Relaxed surfaces of NiW5P20Si10 (Cmc21)

Miller indices refer to the conventional cell with roughly a = 17.2 Å, b = 6.0 Å, c = 25.3 Å. A slab's termination, or an adsorbate's site, needn't be the most stable one. Unless it was free, the lattice is the bulk crystal's, which may come from another functional.

A (310) slab (6 Ni, 120 P, 60 Si and 30 W atoms), relaxed in r2SCAN+rVV10:
216
Lattice="12.419 0 0 0 25.2916 0 0 0 26.625" pbc="T T F"
P 6.346 1.966 7.151
Si 10.565 2.839 7.397
P 6.529 11.369 7.44
P 9.408 17.198 7.396
Si 10.67 10.046 7.47
P 6.315 19.904 7.538
P 10.351 21.656 7.572
P 8.939 14.989 7.852
Si 6.63 15.227 7.864
P 8.603 23.023 7.913
W 10.63 19.132 8.005
P 2.818 1.725 8.122
Si 8.197 2.659 8.126
P 8.26 7.969 8.133
P 2.888 11.09 8.138
P 8.198 4.929 8.212
P 4.949 8.137 8.179
Si 8.318 10.254 8.222
Si 6.637 21.934 8.155
Si 2.957 22.386 8.241
P 10.396 4.887 8.256
P 6.396 17.282 8.307
P 10.411 7.994 8.351
P 2.932 17.6 8.512
Si 4.947 10.352 8.637
Si 4.88 2.409 8.739
Ni 2.998 13.223 8.711
W 8.228 18.831 8.729
P 4.999 23.371 8.766
P 4.99 14.006 8.893
P 2.976 20.331 8.929
P 11.967 1.761 8.983
W 6.491 6.514 9.019
Si 11.9 15.228 9.027
Si 3.223 15.482 9.033
P 4.857 4.703 9.071
P 11.904 11.114 9.128
W 4.851 18.847 9.248
Si 11.771 22.43 9.236
W 3.526 6.592 9.25
P 11.92 17.528 9.426
Si 1.497 2.846 9.483
W 11.806 6.403 9.541
P 1.402 23.538 9.547
Ni 1.514 0.435 9.582
P 1.476 5.106 9.551
Si 1.507 10.153 9.645
P 12.057 20.26 9.6
P 1.437 7.854 9.693
P 1.474 14.327 9.827
P 8.612 1.555 10.033
W 1.487 18.845 10.101
Si 8.741 15.141 10.17
Si 8.663 22.667 10.164
W 8.916 6.335 10.278
P 8.609 11.114 10.255
P 8.617 17.352 10.539
P 8.594 20.447 10.476
Si 10.585 2.41 10.616
Si 10.599 10.271 10.709
P 10.597 23.672 10.679
P 5.273 1.555 10.802
P 10.604 4.681 10.796
P 5.247 10.932 10.837
P 10.709 14.294 10.767
P 10.555 8.022 10.863
Si 5.256 15.102 10.941
W 10.433 18.916 10.878
Si 5.253 22.627 10.889
P 5.302 17.391 11.101
P 5.293 20.371 11.069
W 4.981 6.15 11.226
P 7.041 7.675 11.265
P 1.788 1.663 11.443
Si 7.164 2.572 11.382
P 7.174 4.866 11.351
Si 7.129 9.963 11.469
P 7.204 14.156 11.523
P 7.131 23.666 11.472
W 1.916 6.302 11.718
P 1.901 11.055 11.724
W 7.162 18.913 11.701
Si 1.883 22.613 11.654
Si 1.983 15.127 11.875
P 1.945 20.358 11.935
P 1.924 17.401 11.98
Si 3.753 2.412 12.216
Si 3.818 10.046 12.321
P 3.792 23.639 12.267
P 3.637 4.658 12.443
P 3.712 7.786 12.428
P 3.893 14.084 12.419
W 3.871 18.873 12.396
W 11.061 6.331 12.467
P 10.952 1.567 12.642
Si 11.031 22.61 12.608
P 11.033 11.001 12.745
Ni 11.047 13.131 12.687
Si 11.026 15.4 12.693
P 11.009 17.602 12.81
P 11.008 20.353 12.763
P 0.522 4.806 13.02
Si 0.485 2.514 13.11
P 0.549 7.763 13.068
Si 0.561 10.02 13.183
P 0.534 23.571 13.166
P 7.655 1.632 13.349
W 7.571 6.294 13.27
P 0.466 14.278 13.276
W 0.549 18.94 13.355
Si 7.56 22.666 13.442
P 7.587 10.925 13.459
Si 7.635 15.16 13.515
P 7.598 17.452 13.605
P 7.571 20.409 13.557
P 9.53 4.957 13.815
Ni 9.492 0.485 13.938
Si 9.514 2.754 13.932
P 9.531 7.707 13.862
P 9.506 23.647 13.88
Si 9.508 9.964 14.017
P 9.588 14.213 13.983
P 4.227 1.438 14.206
W 4.249 6.227 14.229
P 4.483 17.303 14.182
W 9.478 18.976 14.158
P 4.408 20.432 14.197
Si 4.303 22.692 14.304
P 4.328 10.994 14.358
Si 4.367 15.058 14.409
P 6.196 4.755 14.645
Si 6.137 2.481 14.75
P 6.175 7.712 14.69
W 0.958 6.267 14.924
W 6.205 18.948 14.907
P 6.22 23.7 14.901
Si 6.238 9.967 14.971
P 0.916 1.51 15.102
P 0.989 11.02 15.153
P 6.332 14.309 15.182
Si 0.956 15.218 15.243
Si 0.991 22.609 15.156
P 0.946 17.511 15.274
W 3.139 18.795 15.399
P 1.08 20.321 15.36
P 2.819 4.746 15.524
P 2.828 7.726 15.556
Si 2.864 2.457 15.684
W 10.106 6.27 15.747
Si 2.867 9.981 15.736
P 2.847 14.201 15.823
P 9.935 17.327 15.829
P 9.985 20.667 15.763
P 2.873 23.578 15.788
P 9.83 1.648 15.858
P 9.942 11.027 15.946
Si 9.94 22.917 15.916
Si 9.954 15.055 16.009
P 11.922 4.706 16.086
P 11.946 7.801 16.149
W 11.623 18.981 16.348
P 11.93 23.76 16.37
Si 11.798 2.496 16.455
W 6.634 6.2 16.524
Si 11.876 10.021 16.461
P 11.928 14.201 16.592
P 6.647 1.681 16.798
P 6.683 20.5 16.932
P 8.482 7.614 17.025
Ni 6.606 13.081 17.043
Si 6.614 22.798 16.98
P 6.719 10.893 17.078
Si 6.623 15.492 17.142
P 6.645 17.752 17.074
W 8.734 19.048 17.084
P 8.619 4.883 17.199
W 3.269 6.201 17.377
Si 8.768 9.785 17.389
W 4.594 19.238 17.375
P 8.635 23.76 17.497
Si 8.639 2.583 17.598
Si 4.898 2.836 17.592
P 8.573 14.407 17.642
P 3.263 17.348 17.554
W 1.629 19.16 17.606
P 3.131 1.36 17.732
P 5.145 7.685 17.696
Ni 5.122 0.578 17.914
W 12.312 6.185 17.896
P 3.121 10.726 17.859
Si 3.24 15.055 17.886
Si 3.174 22.998 17.988
P 5.188 4.954 18.113
P 1.724 4.636 18.318
P 10.129 20.64 18.274
Si 5.163 9.741 18.384
P 10.144 17.533 18.369
P 12.341 17.575 18.413
P 3.171 20.783 18.446
Si 12.221 22.9 18.403
Si 1.483 9.289 18.47
P 5.303 14.371 18.503
Si 12.342 15.305 18.499
P 12.28 20.615 18.492
P 5.233 23.736 18.487
W 9.91 6.486 18.62
P 11.937 10.377 18.712
P 11.6 2.344 18.773
Si 1.49 2.581 18.761
P 1.805 7.258 19.088
P 10.189 9.01 19.053
P 11.131 4.552 19.229
Si 9.974 15.485 19.228
Si 9.869 22.692 19.155
P 1.592 24.015 19.185
P 1.775 14.612 19.474

A (310) slab (6 Ni, 120 P, 60 Si and 30 W atoms), relaxed in r2SCAN+rVV10:
216
Lattice="12.419 0 0 0 25.2916 0 0 0 26.625" pbc="T T F"
P 6.356 1.963 7.143
Si 10.579 2.827 7.392
P 6.555 11.337 7.396
P 9.362 17.206 7.428
Si 10.682 10.027 7.459
P 6.273 19.894 7.547
P 10.325 21.653 7.598
Si 6.542 15.268 7.668
P 8.87 15.014 7.862
P 8.573 23.019 7.926
W 10.597 19.14 8.018
P 2.827 1.705 8.129
Si 8.211 2.651 8.12
P 8.274 7.957 8.134
P 2.908 11.097 8.13
P 8.216 4.92 8.196
P 10.414 4.88 8.245
P 4.969 8.13 8.175
Si 8.329 10.24 8.202
Si 6.609 21.924 8.172
Si 2.926 22.395 8.165
P 10.429 7.973 8.327
P 6.37 17.28 8.367
P 2.894 17.619 8.493
Si 4.972 10.354 8.615
Si 4.889 2.398 8.735
Ni 2.987 13.226 8.732
W 8.19 18.842 8.753
P 4.971 23.356 8.781
P 4.955 14.111 8.903
P 2.951 20.332 8.912
P 11.976 1.753 8.983
W 6.509 6.498 9.016
Si 11.882 15.236 9.033
Si 3.16 15.499 9.003
P 4.864 4.693 9.054
P 11.92 11.099 9.11
W 3.539 6.583 9.233
Si 11.761 22.435 9.249
W 4.817 18.856 9.275
P 11.903 17.541 9.428
Si 1.507 2.838 9.482
P 1.49 5.098 9.544
W 11.818 6.394 9.533
P 1.404 23.512 9.55
Ni 1.509 0.426 9.581
Si 1.528 10.145 9.628
P 12.04 20.262 9.603
P 1.452 7.846 9.678
P 1.448 14.321 9.831
P 8.619 1.552 10.03
W 1.474 18.855 10.11
P 8.626 11.108 10.234
Si 8.719 15.148 10.171
Si 8.649 22.674 10.177
W 8.933 6.336 10.263
P 8.574 20.455 10.497
Si 10.591 2.408 10.612
P 8.598 17.355 10.557
Si 10.614 10.262 10.693
P 10.585 23.677 10.691
P 5.286 1.552 10.798
P 10.613 4.68 10.796
P 5.264 10.936 10.817
P 10.687 14.304 10.766
P 10.573 8.013 10.857
W 10.417 18.92 10.887
Si 5.237 22.631 10.902
Si 5.26 15.098 10.969
P 5.281 17.382 11.116
P 5.271 20.378 11.088
W 4.985 6.153 11.217
P 7.185 4.873 11.332
P 7.054 7.675 11.256
P 1.8 1.659 11.443
Si 7.174 2.575 11.376
Si 7.145 9.966 11.454
P 7.202 14.145 11.532
P 7.116 23.668 11.487
W 1.934 6.299 11.705
P 1.912 11.051 11.707
W 7.142 18.917 11.713
Si 1.868 22.619 11.667
Si 1.969 15.133 11.874
P 1.932 20.366 11.944
P 1.909 17.404 11.984
Si 3.767 2.41 12.211
Si 3.834 10.052 12.302
P 3.777 23.643 12.285
P 3.65 4.655 12.432
P 3.725 7.791 12.416
P 3.876 14.086 12.424
W 3.853 18.875 12.408
W 11.063 6.328 12.469
P 10.958 1.563 12.638
Si 11.017 22.615 12.62
P 11.047 10.999 12.729
Ni 11.04 13.132 12.68
Si 11.014 15.399 12.697
P 11.005 17.601 12.809
P 11.002 20.357 12.767
P 0.532 4.809 13.011
Si 0.491 2.515 13.106
P 0.559 7.759 13.053
Si 0.575 10.017 13.171
P 0.519 23.573 13.18
P 7.663 1.637 13.346
W 7.581 6.296 13.264
P 0.457 14.283 13.279
P 7.601 10.928 13.445
W 0.539 18.942 13.362
Si 7.629 15.16 13.519
Si 7.545 22.663 13.454
P 7.588 17.454 13.614
P 7.561 20.405 13.572
P 9.535 4.955 13.816
Ni 9.499 0.486 13.945
Si 9.525 2.754 13.928
P 9.537 7.711 13.858
P 9.492 23.645 13.896
Si 9.522 9.969 14.005
P 9.581 14.209 13.987
P 4.245 1.44 14.201
W 4.268 6.229 14.217
P 4.47 17.301 14.193
W 9.476 18.974 14.156
P 4.395 20.436 14.209
P 4.343 10.997 14.34
Si 4.286 22.698 14.323
Si 4.353 15.056 14.414
P 6.211 4.759 14.641
P 6.188 7.721 14.681
Si 6.151 2.487 14.751
W 0.979 6.271 14.912
W 6.186 18.945 14.92
P 6.208 23.697 14.918
Si 6.252 9.973 14.958
P 0.918 1.499 15.093
P 1.004 11.022 15.138
P 6.32 14.305 15.182
Si 0.947 15.221 15.249
Si 0.976 22.612 15.171
P 0.936 17.518 15.293
W 3.135 18.799 15.408
P 1.066 20.321 15.369
P 2.839 4.736 15.509
P 2.849 7.732 15.537
Si 2.86 2.453 15.656
W 10.122 6.275 15.738
Si 2.884 9.985 15.723
P 2.835 14.197 15.827
P 9.926 17.325 15.829
P 9.967 20.659 15.769
P 2.856 23.582 15.808
P 9.852 1.658 15.859
P 9.954 11.031 15.934
Si 9.925 22.908 15.932
Si 9.948 15.054 16.013
P 11.941 4.71 16.068
P 11.965 7.81 16.128
Si 11.89 10.028 16.448
W 11.606 18.981 16.362
P 11.914 23.754 16.391
Si 11.82 2.502 16.454
W 6.647 6.209 16.515
P 11.92 14.198 16.595
P 6.672 1.676 16.794
P 6.668 20.492 16.947
P 8.5 7.617 17.022
Ni 6.611 13.072 17.044
Si 6.592 22.791 16.997
P 6.716 10.866 17.076
Si 6.613 15.484 17.143
P 6.631 17.744 17.081
W 8.721 19.039 17.092
P 8.636 4.895 17.197
W 3.303 6.211 17.351
Si 8.779 9.789 17.376
W 4.581 19.229 17.392
P 8.619 23.745 17.515
Si 8.658 2.59 17.592
Si 4.96 2.853 17.622
P 8.564 14.399 17.642
P 3.256 17.339 17.571
W 1.611 19.144 17.609
P 3.165 1.466 17.722
P 5.169 7.687 17.713
P 3.15 10.71 17.844
Ni 5.133 0.58 17.893
W 12.35 6.196 17.872
Si 3.231 15.044 17.89
Si 3.149 22.999 18.01
P 5.226 4.973 18.132
P 1.751 4.634 18.258
P 10.111 20.619 18.298
P 10.126 17.525 18.38
P 12.324 17.566 18.429
Si 12.21 22.886 18.423
Si 1.511 9.278 18.453
Si 5.195 9.75 18.46
P 5.294 14.351 18.496
Si 12.328 15.297 18.505
P 12.265 20.603 18.491
P 3.152 20.776 18.45
P 5.212 23.743 18.495
W 9.942 6.494 18.607
P 11.966 10.373 18.699
P 11.67 2.368 18.763
Si 1.578 2.622 18.957
P 10.214 9.007 19.027
P 1.847 7.248 19.079
P 11.177 4.561 19.197
Si 9.96 15.473 19.233
Si 9.858 22.673 19.166
P 1.565 23.983 19.229
P 1.765 14.609 19.482

A (310) slab (10 Ni, 200 P, 100 Si and 50 W atoms), relaxed in r2SCAN+rVV10:
360
Lattice="12.419 0 0 0 25.2916 0 0 0 34.8983" pbc="T T F"
P 6.362 1.973 7.181
P 6.566 11.285 7.336
Si 10.688 9.964 7.428
P 9.38 17.266 7.38
Si 10.58 2.845 7.454
P 6.273 19.928 7.559
P 10.338 21.698 7.588
Si 6.58 15.321 7.719
P 8.922 15.07 7.802
P 8.585 23.055 7.913
W 10.61 19.183 8.008
P 2.839 1.759 8.125
P 2.911 11.094 8.118
Si 8.209 2.648 8.171
P 8.279 7.926 8.202
P 4.963 8.097 8.216
Si 8.34 10.203 8.165
Si 6.624 21.961 8.15
Si 2.946 22.441 8.202
P 8.211 4.911 8.285
P 10.407 4.888 8.314
P 10.429 7.936 8.346
P 6.384 17.333 8.367
P 2.918 17.661 8.494
Si 4.979 10.334 8.576
Ni 2.978 13.244 8.665
W 8.208 18.891 8.736
Si 4.897 2.409 8.773
P 5.004 23.402 8.771
P 4.94 14.143 8.854
Si 3.136 15.517 8.912
P 2.968 20.389 8.933
P 11.993 1.777 9.029
Si 11.84 15.27 8.977
P 4.857 4.696 9.14
W 6.509 6.487 9.086
P 11.9 11.058 9.08
W 3.528 6.587 9.326
W 4.825 18.894 9.3
Si 11.757 22.475 9.252
P 11.9 17.567 9.41
Si 1.529 2.863 9.51
P 1.383 23.581 9.535
Ni 1.517 0.466 9.583
P 1.483 5.111 9.644
W 11.801 6.392 9.626
Si 1.509 10.131 9.599
P 12.035 20.303 9.606
P 1.437 7.838 9.746
P 1.42 14.347 9.738
P 8.634 1.555 10.082
Si 8.739 15.196 10.111
W 1.47 18.889 10.08
P 8.634 11.097 10.184
Si 8.656 22.688 10.159
W 8.929 6.325 10.35
P 8.603 17.399 10.536
P 8.581 20.476 10.506
Si 10.6 2.428 10.653
Si 10.607 10.237 10.688
P 10.677 14.293 10.716
P 10.57 23.71 10.697
P 5.303 1.565 10.838
P 5.271 10.932 10.762
P 10.617 4.689 10.912
Si 5.271 15.151 10.903
W 10.43 18.948 10.896
Si 5.263 22.65 10.884
P 10.56 8 10.954
P 5.275 20.404 11.132
P 5.268 17.421 11.153
W 4.987 6.15 11.297
P 7.051 7.671 11.319
Si 7.197 2.576 11.437
P 7.192 4.868 11.433
Si 7.156 9.961 11.406
P 7.218 14.179 11.44
P 1.82 1.686 11.463
P 7.151 23.685 11.487
Si 1.85 22.661 11.632
P 1.878 11.044 11.659
W 7.152 18.942 11.727
W 1.92 6.31 11.813
Si 1.942 15.154 11.776
P 1.914 17.413 11.925
P 1.923 20.413 11.905
Si 3.784 2.449 12.223
Si 3.803 10.042 12.199
P 3.776 23.665 12.222
P 3.859 14.157 12.334
W 3.801 18.911 12.418
P 3.633 4.674 12.524
P 3.713 7.802 12.461
W 11.048 6.336 12.6
Si 11.034 15.389 12.637
Si 11.015 22.641 12.621
P 10.979 1.576 12.672
P 11.039 11.003 12.715
Ni 11.04 13.137 12.66
P 10.997 17.577 12.786
P 10.988 20.392 12.771
Si 0.51 2.567 13.091
P 0.503 23.652 13.14
P 0.517 4.85 13.175
P 0.544 7.748 13.204
Si 0.565 10.004 13.15
P 0.478 14.257 13.213
W 0.517 18.953 13.25
P 7.703 1.662 13.424
W 7.6 6.305 13.351
P 7.629 10.934 13.378
Si 7.668 15.207 13.41
Si 7.609 22.646 13.43
P 7.635 17.471 13.604
P 7.626 20.404 13.595
Ni 9.548 0.468 14.007
Si 9.572 2.773 13.965
P 9.547 4.991 13.998
P 9.532 7.703 14.011
Si 9.534 9.957 14.01
P 9.603 14.254 13.975
P 9.545 23.611 14.013
W 9.529 18.96 14.132
P 4.289 1.526 14.216
P 4.295 10.997 14.19
Si 4.262 22.632 14.191
W 4.255 6.271 14.29
Si 4.306 15.219 14.267
P 4.29 17.482 14.335
P 4.276 20.375 14.311
Si 6.184 2.58 14.779
P 6.219 4.853 14.772
P 6.19 7.716 14.765
Si 6.188 9.962 14.759
P 6.167 23.654 14.8
P 6.238 14.261 14.864
W 6.176 18.949 14.884
P 0.98 1.579 15.045
W 0.959 6.287 15.111
P 0.998 11.007 15.102
Si 0.962 22.621 15.087
Si 0.973 15.25 15.151
P 0.967 17.508 15.169
P 0.968 20.368 15.172
Si 2.887 2.573 15.614
Si 2.902 9.983 15.628
P 2.87 23.643 15.626
P 2.849 4.836 15.675
P 2.86 7.728 15.656
P 2.884 14.228 15.68
W 2.878 18.935 15.708
P 10.011 1.653 15.864
P 10.022 10.998 15.931
Si 10.037 15.22 15.946
W 10.049 6.311 15.966
P 10.033 17.478 15.997
P 10.04 20.401 16.009
Si 10.03 22.642 15.983
Si 11.961 2.589 16.434
P 11.942 4.845 16.47
P 11.956 7.74 16.474
Si 11.951 9.993 16.466
P 11.95 14.226 16.521
W 11.925 18.937 16.525
P 11.955 23.652 16.484
W 6.712 6.308 16.687
P 6.68 10.941 16.733
Si 6.68 22.613 16.727
P 6.631 1.611 16.756
Ni 6.686 13.099 16.756
Si 6.695 15.385 16.763
P 6.671 17.59 16.823
P 6.675 20.366 16.816
Si 8.567 2.592 17.291
P 8.59 4.849 17.274
P 8.595 7.74 17.292
Si 8.615 9.98 17.331
P 8.555 14.259 17.321
W 8.618 18.949 17.337
P 8.564 23.654 17.331
P 3.387 1.613 17.578
W 3.324 6.303 17.561
P 3.378 11.008 17.567
Si 3.375 15.237 17.607
P 3.352 17.495 17.624
P 3.347 20.386 17.607
Si 3.327 22.626 17.568
Ni 5.256 0.453 18.142
Si 5.247 2.739 18.135
P 5.271 4.944 18.075
P 5.267 7.72 18.083
P 5.311 14.257 18.142
Si 5.262 9.967 18.171
W 5.23 18.954 18.211
P 5.262 23.587 18.166
P 12.411 1.58 18.378
W 0.018 6.291 18.373
P 12.406 11.006 18.415
P 0 17.491 18.428
P 12.405 20.386 18.425
Si 12.41 22.639 18.432
Si 12.4 15.235 18.465
P 1.909 4.833 18.901
P 1.902 7.755 18.89
Si 1.912 9.997 18.915
W 1.893 18.957 18.932
Si 1.905 2.574 18.953
P 1.932 14.299 19.034
P 1.92 23.644 18.967
P 9.058 1.582 19.219
W 9.064 6.289 19.191
P 9.093 17.481 19.223
P 9.082 20.374 19.242
P 9.072 10.997 19.273
Si 9.055 15.219 19.285
Si 9.04 22.629 19.27
Si 10.969 2.604 19.747
P 10.975 4.862 19.729
P 10.974 7.723 19.726
Si 10.98 9.976 19.811
W 10.983 18.933 19.787
P 10.944 23.653 19.796
P 10.962 14.224 19.853
P 5.704 1.616 20.034
W 5.766 6.303 20.014
P 5.775 11.008 20.098
Si 5.758 15.226 20.119
P 5.723 17.499 20.127
P 5.752 20.361 20.133
Si 5.754 22.607 20.139
Si 7.637 2.574 20.631
P 7.652 4.837 20.563
P 7.666 7.729 20.587
W 7.687 18.916 20.608
Si 7.68 9.986 20.708
P 7.653 14.172 20.682
P 7.647 23.643 20.708
W 2.413 6.314 20.766
P 2.339 1.608 20.923
P 2.397 10.965 20.885
Ni 2.394 13.113 20.891
Si 2.37 15.419 20.933
P 2.396 17.637 20.901
P 2.41 20.349 20.887
Si 2.409 22.603 20.888
P 4.307 4.825 21.294
P 4.316 7.758 21.303
Si 4.274 2.561 21.488
Si 4.333 10 21.469
P 4.239 14.307 21.475
W 4.342 18.951 21.547
P 4.313 23.58 21.521
W 11.425 6.307 21.648
P 11.464 1.612 21.685
P 11.425 17.496 21.724
P 11.398 20.394 21.694
Si 11.377 22.65 21.748
P 11.439 11.006 21.758
Si 11.432 15.213 21.808
P 0.945 4.931 22.112
P 0.955 7.746 22.127
Ni 0.902 0.491 22.238
P 0.964 14.222 22.226
P 0.903 23.649 22.183
Si 0.908 2.744 22.261
Si 0.927 9.996 22.278
W 0.894 18.982 22.298
P 8.31 17.32 22.374
P 8.229 20.447 22.437
W 8.141 6.265 22.481
P 8.083 1.511 22.564
P 8.166 11.02 22.677
Si 8.158 15.095 22.675
Si 8.139 22.688 22.699
P 10.028 4.768 22.973
P 10.019 7.767 22.994
Si 10 2.508 23.122
W 10.022 18.956 23.085
W 4.79 6.296 23.172
P 10.064 23.69 23.239
Si 10.092 10.015 23.266
P 4.791 11.04 23.411
P 10.122 14.332 23.436
P 4.724 1.534 23.458
Si 4.745 15.222 23.462
P 4.75 17.514 23.466
Si 4.786 22.607 23.492
W 6.955 18.795 23.602
P 4.891 20.317 23.579
P 6.674 4.776 23.745
P 6.667 7.758 23.766
P 1.382 20.646 23.944
Si 6.671 2.505 23.995
W 1.512 6.302 24.003
Si 6.679 10.005 24.014
P 1.325 17.335 23.987
P 6.639 14.211 24.06
P 6.671 23.578 24.136
P 1.265 1.647 24.182
P 1.372 11.064 24.201
Si 1.342 15.074 24.246
Si 1.335 22.882 24.21
P 3.339 4.753 24.362
P 3.361 7.83 24.392
W 3.013 18.971 24.549
Si 3.286 10.043 24.739
P 3.308 23.743 24.714
Si 3.203 2.551 24.788
W 10.472 6.243 24.818
P 3.308 14.2 24.816
P 10.522 1.701 25.16
P 10.506 20.483 25.152
P 12.326 7.657 25.292
Ni 10.425 13.111 25.315
P 10.459 17.757 25.254
W 0.141 19.038 25.272
Si 10.433 22.776 25.299
P 10.559 10.935 25.363
Si 10.413 15.509 25.388
P 0.043 4.921 25.488
W 7.117 6.248 25.598
Si 0.185 9.829 25.646
W 8.414 19.233 25.573
P 7.085 17.342 25.758
W 5.433 19.133 25.813
P 0.042 23.704 25.819
Si 0.102 2.625 25.921
P 12.368 14.422 25.869
P 7.002 1.497 26.044
Si 8.807 2.871 25.987
P 8.974 7.743 25.966
P 6.938 10.756 26.127
Si 7.045 15.055 26.126
Ni 8.964 0.598 26.234
W 3.734 6.245 26.162
Si 6.963 22.98 26.323
P 9.024 5.015 26.405
P 5.558 4.687 26.531
P 1.535 17.533 26.584
P 3.731 17.556 26.613
P 1.513 20.582 26.552
Si 5.318 9.315 26.748
Si 8.996 9.795 26.697
Si 3.733 15.294 26.727
P 3.663 20.571 26.696
P 6.979 20.742 26.682
Si 3.602 22.849 26.733
P 9.103 14.405 26.773
P 9.031 23.74 26.78
W 1.332 6.538 26.89
P 3.357 10.409 26.985
P 3.02 2.424 27.096
Si 5.362 2.675 27.179
P 5.669 7.282 27.339
P 1.604 9.052 27.31
Si 1.362 15.491 27.445
P 2.562 4.62 27.518
Si 1.254 22.61 27.47
P 5.376 23.931 27.562
P 5.58 14.619 27.717
